Relaxed structures from a DFT study of these cases:
- p-toluidine adsorbed on amorphous HfO2 with 6.7 OH per nm²
- the reaction OH* + toluidine → C7H8N* + H2O (toluidine = p-toluidine) on amorphous HfO2 with 6.7 OH per nm²
- the reaction toluidine → toluidine* (which only swaps a proton with the surface; toluidine = p-toluidine) on amorphous HfO2 with 6.7 OH per nm²

They can include metastable forms and reference structures, such as a clean host or a free molecule. Learned potentials proposed many of the starting structures, and made any amorphous part.

A slab (C7H21Hf28NO62), relaxed in r2SCAN+rVV10 with the first 49 atoms held:
119
Lattice="11.0452 0 0 -0.3012 10.8186 0 0 0 35" pbc="T T F"
H 3.936 6.808 6
O 4.146 7.474 6.655
H 0.503 1.544 7.021
H 2.618 3.776 7.005
O 1.034 0.885 7.479
O 1.971 3.436 7.627
H 6.892 8.544 7.691
O 1.544 9.102 7.87
O 9.528 8.735 8.066
Hf 3.057 7.979 8.209
H 4.377 10.627 8.22
O 2.018 6.307 8.3
O 4.565 9.685 8.312
O 6.901 8.256 8.61
Hf -0.088 9.996 8.558
O 10.165 4.413 8.75
Hf 2.333 1.742 8.914
O 4.261 1.958 8.916
Hf 1.026 4.792 8.981
H 6.879 6.044 8.958
O 9.872 0.572 9.287
O 6.962 5.309 9.578
O 7.57 2.533 9.751
Hf 8.725 8.243 9.782
O 1.72 0.124 9.932
Hf 5.617 9.168 10.042
O 1.548 3.061 10.13
Hf 8.717 4.309 10.109
O 3.958 7.954 10.117
Hf 5.618 2.347 10.356
O 9.403 6.454 10.39
O 10.53 9.066 10.431
O 5.564 0.263 10.567
Hf 8.797 1.012 10.78
O 7.66 9.826 10.836
O 0.983 5.385 10.872
O 5.046 4.194 10.951
O 6.887 7.56 10.973
O 9.74 2.813 11.216
Hf 6.206 5.764 11.69
O 1.466 8.172 11.661
Hf 0.732 10.249 11.7
Hf -0.152 6.857 11.828
Hf 0.517 3.438 11.92
O 7.726 4.499 11.956
O 4.279 2.08 12.061
O 6.846 1.814 12.203
Hf 3.387 7.977 12.179
O 5.192 9.052 12.168
O 9.95 0.172 12.264
O 0.979 1.476 12.336
O 4.168 6.114 12.328
Hf 5.173 0.306 12.643
O 10.288 5.038 12.582
O 2.791 10.18 12.552
Hf 4.028 4.003 12.771
O 9.399 8.097 12.805
Hf 7.373 8.678 12.762
O 2.086 3.883 13.154
O 6.741 6.87 13.467
O 6.701 10.445 13.514
Hf 7.467 3.125 13.607
O 5.775 4.271 13.608
O 0.444 9.902 13.723
O 0.402 6.86 13.902
Hf 10.774 1.062 13.982
O -0.08 3.151 14.203
O 3.009 8.112 14.245
O 8.846 1.729 14.306
O 4.435 0.114 14.533
Hf 10.235 5.14 14.565
Hf 10.157 8.601 14.749
O 8.287 4.692 14.822
Hf 2.243 10.082 14.753
H 5.74 4.954 14.908
O 7.909 8.725 14.897
O 6.502 1.86 14.996
O 3.184 5.218 15.012
O 1.557 1.226 15.066
Hf 1.849 3.325 15.146
Hf 7.901 0.133 15.178
O 3.886 2.885 15.249
Hf 7.483 6.642 15.39
Hf 1.917 6.802 15.369
O 9.617 10.514 15.365
O 9.506 6.822 15.596
O 0.741 5.031 15.815
O 5.832 5.384 15.833
O 0.974 8.625 15.857
Hf 4.898 1.356 16.053
O 3.098 10.713 16.705
O 6.557 0.112 16.78
Hf 4.163 4.686 16.8
O 2.353 3.559 17.229
O 2.939 6.47 17.164
N 6.988 7.259 17.347
H 9.367 8.476 17.429
H 2.485 10.804 17.439
H 6.243 10.249 17.476
O 5.067 2.84 17.561
H 1.679 4.107 17.646
H 6.134 6.83 17.701
H 3.098 6.89 18.013
C 7.345 8.318 18.146
C 8.611 8.932 18.057
H 5.607 2.844 18.352
O 4.779 5.473 18.556
H 9.912 10.498 18.682
C 8.928 10.054 18.803
H 5.461 5.12 19.129
C 6.45 8.869 19.09
H 5.478 8.401 19.215
C 8.024 10.62 19.707
H 8.859 1.888 19.829
C 6.792 9.983 19.85
C 8.677 1.033 20.488
H 6.071 10.374 20.561
H 9.586 0.89 21.078
H 7.876 1.307 21.176

A slab (C7H21Hf28NO62), relaxed in r2SCAN+rVV10 with the first 49 atoms held:
119
Lattice="11.0452 0 0 -0.3012 10.8186 0 0 0 35" pbc="T T F"
H 3.936 6.808 6
O 4.147 7.473 6.655
H 0.503 1.544 7.021
H 2.618 3.776 7.005
O 1.034 0.885 7.479
O 1.971 3.436 7.627
H 6.892 8.544 7.691
O 1.544 9.102 7.869
O 9.528 8.735 8.066
Hf 3.057 7.979 8.209
H 4.377 10.627 8.22
O 2.018 6.307 8.3
O 4.565 9.685 8.311
O 6.901 8.257 8.61
Hf -0.088 9.996 8.559
O 10.165 4.413 8.75
Hf 2.333 1.742 8.914
O 4.261 1.958 8.916
Hf 1.026 4.792 8.981
H 6.879 6.044 8.958
O 9.872 0.572 9.287
O 6.962 5.309 9.578
O 7.571 2.533 9.751
Hf 8.725 8.243 9.782
O 1.72 0.124 9.932
Hf 5.617 9.168 10.042
O 1.548 3.061 10.13
Hf 8.717 4.309 10.109
O 3.958 7.954 10.117
Hf 5.618 2.347 10.356
O 9.403 6.454 10.389
O 10.53 9.066 10.431
O 5.564 0.263 10.567
Hf 8.797 1.012 10.78
O 7.66 9.826 10.836
O 0.983 5.385 10.872
O 5.046 4.194 10.951
O 6.887 7.56 10.973
O 9.74 2.813 11.216
Hf 6.206 5.764 11.69
O 1.466 8.172 11.661
Hf 0.733 10.249 11.7
Hf -0.152 6.857 11.828
Hf 0.517 3.438 11.92
O 7.726 4.499 11.956
O 4.279 2.079 12.061
O 6.846 1.814 12.203
Hf 3.387 7.977 12.179
O 5.192 9.052 12.168
O 9.959 0.166 12.259
O 0.984 1.475 12.335
O 4.169 6.111 12.324
Hf 5.156 0.299 12.633
O 10.292 5.034 12.586
O 2.797 10.178 12.551
Hf 4.024 4.01 12.762
O 9.408 8.094 12.807
Hf 7.384 8.679 12.753
O 2.091 3.861 13.157
O 6.728 6.876 13.464
O 6.699 10.452 13.484
Hf 7.466 3.13 13.609
O 5.763 4.251 13.623
O 0.449 9.9 13.727
O 0.414 6.855 13.906
Hf 10.788 1.064 13.981
O -0.068 3.148 14.219
O 3.03 8.104 14.242
O 8.855 1.734 14.259
O 4.44 0.136 14.533
Hf 10.239 5.141 14.57
O 8.279 4.702 14.812
Hf 10.169 8.599 14.773
Hf 2.249 10.077 14.755
H 5.727 4.972 14.921
O 7.918 8.74 14.869
O 3.194 5.182 15.009
Hf 7.907 0.137 15.132
O 1.573 1.219 15.067
O 6.554 1.856 15.081
Hf 1.862 3.325 15.161
O 3.901 2.856 15.323
Hf 7.472 6.66 15.384
Hf 1.94 6.79 15.372
O 9.62 10.525 15.369
O 9.494 6.817 15.572
O 0.75 5.037 15.816
O 5.827 5.404 15.842
O 1.006 8.621 15.848
Hf 4.923 1.317 16.087
O 3.117 10.671 16.711
O 6.257 10.733 16.733
Hf 4.179 4.647 16.82
H 6.154 9.84 17.102
O 2.986 6.457 17.154
O 2.341 3.575 17.251
N 7.039 7.364 17.354
H 8.548 9.55 17.463
H 2.51 10.738 17.453
O 5.069 2.786 17.607
H 1.67 4.144 17.646
H 6.374 6.753 17.828
H 3.137 6.876 18.005
C 8.95 8.718 18.024
C 8.191 7.545 18.134
H -0.26 9.732 18.423
H 5.479 2.794 18.472
O 4.797 5.398 18.585
C 10.212 8.825 18.587
C 8.715 6.532 18.954
H 8.152 5.611 19.072
H 5.374 5.012 19.244
H 1.752 8.468 19.238
C 10.764 7.784 19.332
C 9.972 6.652 19.53
C 1.102 7.894 19.906
H 10.361 5.83 20.124
H 1.552 6.911 20.06
H 1.104 8.406 20.873

A slab (C7H21Hf28NO62), relaxed in r2SCAN+rVV10 with the first 49 atoms held:
119
Lattice="11.0452 0 0 -0.3012 10.8186 0 0 0 35" pbc="T T F"
H 3.936 6.808 6
O 4.146 7.474 6.655
H 0.503 1.544 7.021
H 2.618 3.776 7.005
O 1.034 0.885 7.479
O 1.971 3.436 7.627
H 6.892 8.544 7.691
O 1.544 9.102 7.87
O 9.528 8.735 8.066
Hf 3.057 7.979 8.209
H 4.377 10.627 8.22
O 2.018 6.307 8.3
O 4.565 9.685 8.312
O 6.901 8.256 8.61
Hf -0.088 9.996 8.558
O 10.165 4.413 8.75
Hf 2.333 1.742 8.914
O 4.261 1.958 8.916
Hf 1.026 4.792 8.981
H 6.879 6.044 8.958
O 9.872 0.572 9.287
O 6.962 5.309 9.578
O 7.57 2.533 9.751
Hf 8.725 8.243 9.782
O 1.72 0.124 9.932
Hf 5.617 9.168 10.042
O 1.548 3.061 10.13
Hf 8.717 4.309 10.109
O 3.958 7.954 10.117
Hf 5.618 2.347 10.356
O 9.403 6.454 10.39
O 10.53 9.066 10.431
O 5.564 0.263 10.567
Hf 8.797 1.012 10.78
O 7.66 9.826 10.836
O 0.983 5.385 10.872
O 5.046 4.194 10.951
O 6.887 7.56 10.973
O 9.74 2.813 11.216
Hf 6.206 5.764 11.69
O 1.466 8.172 11.661
Hf 0.732 10.249 11.7
Hf -0.152 6.857 11.828
Hf 0.517 3.438 11.92
O 7.726 4.499 11.956
O 4.279 2.08 12.061
O 6.846 1.814 12.203
Hf 3.387 7.977 12.179
O 5.192 9.052 12.168
O 9.95 0.172 12.264
O 0.979 1.476 12.336
O 4.168 6.114 12.328
Hf 5.173 0.306 12.643
O 10.288 5.038 12.582
O 2.791 10.18 12.552
Hf 4.028 4.003 12.771
O 9.399 8.097 12.805
Hf 7.373 8.678 12.762
O 2.086 3.883 13.154
O 6.741 6.87 13.467
O 6.701 10.445 13.514
Hf 7.467 3.125 13.607
O 5.775 4.271 13.608
O 0.444 9.902 13.723
O 0.402 6.86 13.902
Hf 10.774 1.062 13.982
O -0.08 3.151 14.203
O 3.009 8.113 14.245
O 8.846 1.729 14.306
O 4.435 0.115 14.533
Hf 10.235 5.14 14.565
Hf 10.157 8.601 14.749
O 8.287 4.692 14.821
Hf 2.243 10.082 14.753
H 5.74 4.954 14.908
O 7.909 8.725 14.897
O 6.501 1.861 14.996
O 3.184 5.218 15.012
O 1.557 1.227 15.066
Hf 1.849 3.325 15.146
Hf 7.901 0.133 15.178
O 3.887 2.886 15.248
Hf 7.483 6.641 15.39
Hf 1.917 6.802 15.369
O 9.617 10.514 15.365
O 9.506 6.822 15.595
O 0.741 5.031 15.815
O 5.832 5.384 15.833
O 0.974 8.625 15.857
Hf 4.898 1.356 16.053
O 3.098 10.713 16.705
O 6.556 0.112 16.78
Hf 4.162 4.686 16.8
O 2.353 3.559 17.229
O 2.939 6.47 17.165
N 6.989 7.258 17.348
H 9.369 8.477 17.429
H 2.483 10.805 17.439
H 6.241 10.248 17.474
O 5.065 2.839 17.561
H 1.677 4.108 17.644
H 6.136 6.829 17.702
H 3.098 6.89 18.013
C 7.346 8.318 18.145
C 8.611 8.934 18.054
H 5.594 2.842 18.36
O 4.78 5.473 18.556
H 9.909 10.505 18.674
C 8.925 10.06 18.797
H 5.466 5.122 19.126
C 6.451 8.869 19.089
H 5.482 8.396 19.219
C 8.02 10.627 19.699
H 8.672 1.934 19.808
C 6.791 9.986 19.846
C 8.662 1.055 20.461
H 6.07 10.376 20.558
H 9.652 0.99 20.917
H 7.94 1.242 21.257
